Relaxed structures from a DFT study of these cases:
- solid Co(C5Me5)2; molecular crystal, 2 formula units per primitive cell
- gaseous Co(C5Me5)2; 2 formula units per primitive cell

They can include metastable forms, forms that only their symmetry keeps from distorting, and reference structures, such as a clean host or a free molecule. Many lattices were held, and may come from another functional.

The crystal (CoC20H30, net moment 2 μB), relaxed in rev-vdW-DF2 with the lattice free:
{"group": "C2/c", "cell": {"a": 15.048, "b": 11.381, "c": 9.95, "beta": 90.08}, "sites": [["C", "8f", 0.0751, 0.4011, 0.0801], ["C", "8f", 0.0805, 0.0867, 0.9236], ["C", "8f", 0.1414, 0.293, 0.7276], ["C", "8f", 0.1461, 0.2007, 0.2784], ["C", "8f", 0.17, 0.3703, 0.1068], ["C", "8f", 0.1741, 0.122, 0.8945], ["C", "8f", 0.2016, 0.2813, 0.1948], ["C", "8f", 0.2017, 0.2166, 0.8093], ["C", "8f", 0.2436, 0.4751, 0.4461], ["C", "8f", 0.247, 0.4267, 0.046], ["Co", "4c", 0.25, 0.25, 0], ["H", "8f", 0.0305, 0.3256, 0.096], ["H", "8f", 0.0352, 0.1629, 0.9258], ["H", "8f", 0.0519, 0.4724, 0.1472], ["H", "8f", 0.054, 0.0251, 0.8472], ["H", "8f", 0.0655, 0.4322, 0.9763], ["H", "8f", 0.0755, 0.0421, 0.0215], ["H", "8f", 0.0766, 0.305, 0.7773], ["H", "8f", 0.0807, 0.1848, 0.2317], ["H", "8f", 0.1281, 0.2537, 0.6277], ["H", "8f", 0.1336, 0.2377, 0.3797], ["H", "8f", 0.1703, 0.3806, 0.7104], ["H", "8f", 0.1784, 0.1148, 0.2929], ["H", "8f", 0.184, 0.4802, 0.3819], ["H", "8f", 0.1983, 0.0246, 0.6211], ["H", "8f", 0.242, 0.3883, 0.4959]]}

A free molecule (20 C, 1 Co and 30 H atoms, net moment 1 μB), relaxed in rev-vdW-DF2:
51
pbc="F F F"
H 0.41 -2.997 -2.811
H 1.285 -1.454 -2.876
H -0.477 -1.491 -3.124
H 2.926 -1.372 -1.299
H 3.253 -1.375 0.447
H 2.985 -2.907 -0.412
H -2.806 -2.902 -1.168
H -3.253 -1.333 -0.467
H -2.474 -1.405 -2.061
H 1.325 -2.606 2.969
H 2.276 -1.197 2.45
H 0.707 -0.968 3.252
H -2.848 -1.128 1.734
H -1.554 -0.959 2.942
H -2.114 -2.572 2.463
H -1.285 2.603 -2.988
H -0.649 0.971 -3.266
H -2.233 1.186 -2.49
H 2.877 1.134 -1.683
H 2.151 2.573 -2.43
H 1.604 0.956 -2.913
H -2.95 1.365 1.247
H -2.994 2.904 0.367
H -3.248 1.377 -0.504
H 2.784 2.906 1.207
H 3.241 1.332 0.524
H 2.435 1.416 2.104
H -0.453 2.996 2.805
H -1.339 1.46 2.852
H 0.418 1.484 3.131
C 0.349 -1.926 -2.542
C 2.657 -1.853 -0.346
C -2.479 -1.851 -1.054
C 1.253 -1.594 2.53
C -1.897 -1.557 2.084
C -1.212 1.59 -2.551
C 1.931 1.558 -2.052
C -2.665 1.851 0.301
C 2.458 1.855 1.095
C -0.394 1.926 2.535
C 0.138 -1.758 -1.07
C 1.19 -1.749 -0.071
C -1.136 -1.756 -0.402
C 0.569 -1.626 1.2
C -0.874 -1.598 0.993
C -0.551 1.624 -1.209
C 0.889 1.6 -0.979
C -1.194 1.749 0.05
C 1.127 1.758 0.42
C -0.159 1.758 1.067
Co 0 0 0

A free molecule (20 C, 1 Co and 30 H atoms, net moment 1 μB), relaxed in rev-vdW-DF2:
51
pbc="F F F"
H 0.589 -2.999 -2.813
H 1.39 -1.417 -2.836
H -0.352 -1.535 -3.169
H 3.219 -1.352 0.575
H 2.981 -2.876 -0.306
H 2.965 -1.336 -1.185
H -3.204 -1.238 -0.654
H -2.374 -1.461 -2.208
H -2.806 -2.872 -1.219
H 2.16 -1.229 2.544
H 0.559 -1.045 3.29
H 1.222 -2.665 3.003
H -2.903 -1.073 1.591
H -1.675 -1.01 2.878
H -2.269 -2.577 2.291
H 2.806 2.872 1.219
H 2.374 1.461 2.208
H 3.204 1.238 0.654
H -1.39 1.417 2.836
H -0.589 2.999 2.813
H 0.352 1.535 3.169
H 1.675 1.01 -2.878
H 2.269 2.577 -2.291
H 2.903 1.073 -1.591
H -2.981 2.876 0.306
H -2.965 1.336 1.185
H -3.219 1.352 -0.575
H -2.16 1.229 -2.544
H -1.222 2.665 -3.003
H -0.559 1.045 -3.29
C 0.463 -1.933 -2.546
C 2.657 -1.821 -0.246
C -2.435 -1.831 -1.173
C 1.142 -1.647 2.577
C -1.99 -1.555 1.975
C 2.435 1.831 1.173
C -0.463 1.933 2.546
C 1.99 1.555 -1.975
C -2.657 1.821 0.246
C -1.142 1.647 -2.577
C 0.173 -1.773 -1.087
C 1.18 -1.721 -0.032
C -1.113 -1.747 -0.479
C 0.51 -1.663 1.222
C -0.907 -1.591 0.944
C 1.113 1.747 0.479
C -0.173 1.773 1.087
C 0.907 1.591 -0.944
C -1.18 1.721 0.032
C -0.51 1.663 -1.222
Co 0 0 0

A free molecule (20 C, 1 Co and 30 H atoms, net moment 1 μB), relaxed in rev-vdW-DF2:
51
pbc="F F F"
H 2.956 0.05 -2.908
H 3.145 -0.681 -1.303
H 3.012 1.084 -1.464
H 0.328 -3.333 -1.195
H 1.2 -2.937 -2.691
H 1.955 -2.622 -1.118
H -0.169 3.196 -1.426
H 1.553 2.79 -1.575
H 0.53 2.869 -3.024
H -1.849 -2.815 -1.127
H -2.993 -1.458 -1.069
H -2.479 -2.117 -2.634
H -2.26 2.328 -1.311
H -3.172 0.812 -1.124
H -2.747 1.4 -2.744
H 0.136 -2.932 2.991
H -0.884 -3.074 1.544
H 0.885 -3.084 1.391
H -3.199 -0.058 1.308
H -2.865 -0.65 2.946
H -2.683 -1.741 1.554
H 3.303 -0.08 1.151
H 2.99 -0.876 2.707
H 2.731 -1.763 1.192
H -1.717 2.618 2.719
H -2.483 2.108 1.202
H -1.046 3.153 1.164
H 1.202 3.146 1.154
H 2.002 2.586 2.637
H 2.617 2.078 1.052
C 2.636 0.125 -1.852
C 0.997 -2.594 -1.66
C 0.55 2.557 -1.963
C -2.13 -1.868 -1.614
C -2.38 1.308 -1.706
C 0.044 -2.626 1.932
C -2.528 -0.706 1.894
C 2.627 -0.776 1.668
C -1.511 2.3 1.68
C 1.695 2.279 1.62
C 1.149 0.024 -1.732
C 0.397 -1.223 -1.652
C 0.223 1.106 -1.806
C -0.987 -0.904 -1.644
C -1.096 0.541 -1.659
C 0.04 -1.137 1.789
C -1.098 -0.288 1.759
C 1.21 -0.295 1.642
C -0.632 1.09 1.653
C 0.794 1.085 1.651
Co 0.001 0.002 0
